Relaxed crystal structures

KCuThS3 (Cmcm), relaxed in PBEsol:
{"group": "Cmcm", "cell": {"a": 4.031, "b": 13.806, "c": 10.461}, "sites": [["K", "4c", 0, 0.7448, 0.25], ["Th", "4a", 0, 0, 0], ["Cu", "4c", 0, 0.4709, 0.25], ["S", "8f", 0, 0.3744, 0.0713], ["S", "4c", 0, 0.0655, 0.25]]}

BaCuBS3 (C2/m), relaxed in r2SCAN:
{"group": "C2/m", "cell": {"a": 8.494, "b": 8.925, "c": 7.407, "beta": 101.59}, "sites": [["Ba", "4i", 0.2734, 0, 0.3245], ["B", "4i", 0.6844, 0, 0.207], ["Cu", "4g", 0, 0.2023, 0], ["S", "4i", 0.8587, 0, 0.101], ["S", "8j", 0.0962, 0.3262, 0.271]]}

BaCuBS3 (Pnma), relaxed in r2SCAN:
{"group": "Pnma", "cell": {"a": 11.435, "b": 4.153, "c": 11.096}, "sites": [["Ba", "4c", 0.5174, 0.75, 0.2281], ["B", "4c", 0.251, 0.25, 0.1476], ["Cu", "4c", 0.2225, 0.25, 0.9008], ["S", "4c", 0.3842, 0.25, 0.0599], ["S", "4c", 0.1103, 0.25, 0.0743], ["S", "4c", 0.2583, 0.25, 0.3154]]}

RaCuBS3 (C2/m), relaxed in r2SCAN:
{"group": "C2/m", "cell": {"a": 8.98, "b": 8.901, "c": 7.284, "beta": 98.7}, "sites": [["Ra", "4i", 0.2849, 0, 0.313], ["B", "4i", 0.6925, 0, 0.2075], ["Cu", "4g", 0, 0.2015, 0], ["S", "4i", 0.8702, 0, 0.1189], ["S", "8j", 0.103, 0.3252, 0.2656]]}

PbCuBS3 (C2/m), relaxed in r2SCAN:
{"group": "C2/m", "cell": {"a": 8.133, "b": 9.033, "c": 7.439, "beta": 100}, "sites": [["Pb", "4i", 0.3002, 0, 0.3138], ["B", "4i", 0.6584, 0, 0.1905], ["Cu", "4g", 0, 0.1942, 0], ["S", "4i", 0.8253, 0, 0.0578], ["S", "8j", 0.0731, 0.3279, 0.2628]]}

SrCuBS3 (C2/m), relaxed in r2SCAN:
{"group": "C2/m", "cell": {"a": 8.268, "b": 8.677, "c": 7.327, "beta": 103.54}, "sites": [["Sr", "4i", 0.2822, 0, 0.3236], ["B", "4i", 0.6824, 0, 0.212], ["Cu", "4g", 0, 0.2034, 0], ["S", "4i", 0.8454, 0, 0.0857], ["S", "8j", 0.097, 0.3223, 0.284]]}
